Computed properties of Sr2Ca2Ga3GeN4 (Pm)

This crystal was modelled from CaGeN (P4/nmm; itself a constructed crystal) by making a 2 + 2 superlattice of Ca and Sr (100) planes (on the ordered crystal's own axes), then replacing 75% of the Ge by Si in an ordered pattern, then replacing Si by Ga.

Our DFT code relaxed the cell in PBEsol, with our DFT code's soft PAW datasets, plane waves to 420 eV, Gaussian smearing of 0.1 eV. A copy was also relaxed with the hybrid HSE06 (our DFT code) and the hybrid HISS (our DFT code).

Computing times, on virtual CPUs of a shared AMD EPYC server
Method | k-points | One run
PBEsol (our DFT code) | 8×4×4 | 73 s on 1 CPU
MS-B86bl (VASP) | 8×4×4 | not given
r2SCAN (VASP) | 8×4×4 | not given
HSE06 (our DFT code) | 8×4×4 | 2.6 min on 4 CPUs
HISS (our DFT code) | 8×4×4 | 2.5 min on 4 CPUs
One run is the wall time to compute the 12-atom cell from scratch, at fixed geometry with those k-points, plus any analysis of its bands, orbitals and charges, which differs between methods.

HSE06 tends to make a metal's bands too wide and its moments too large, so a GGA is often nearer to measurement. HISS tends to make a metal's bands too wide and its moments too large, so a GGA is often nearer to measurement. HISS is a doubly range-separated hybrid on PBE, with exact exchange only at middle range. The density of states is a broadened average over interpolated bands, and can be 20% or more from the value at the Fermi level itself.

The crystal is monoclinic (Pm). Its primitive cell in extended XYZ format, in Å:
12
Lattice="3.6511 0 0 0 7.5104 0.0116 0 0.0116 7.3448" pbc="T T T"
N 0 1.309 1.735
N 0 1.354 5.596
N 1.826 6.219 7.26
N 1.826 6.193 3.794
Sr 0 6.328 1.837
Sr 1.826 1.193 3.66
Ca 0 6.376 5.542
Ca 1.826 1.126 0.002
Ga 0 3.159 1.752
Ga 1.826 4.361 7.345
Ga 1.826 4.346 3.714
Ge 0 3.174 5.573

Formation energy (eV/atom): PBEsol gives −0.721, HSE06 gives −0.609
Volume per atom (Å³): PBEsol gives 16.78, HSE06 gives 17.26, HISS gives 17.07
Density of states within 0.4 eV of E_F (states/eV per atom): PBEsol gives 0.18, HSE06 gives 0.14, HISS gives 0.13

It has no band gap in PBEsol. It has none in HSE06 or HISS either. r2SCAN in our DFT code has no result, as its relaxation didn't settle in 14 steps. The machine-learned potential MACE-MPA-0 has no result, as it relaxes the parent to another structure.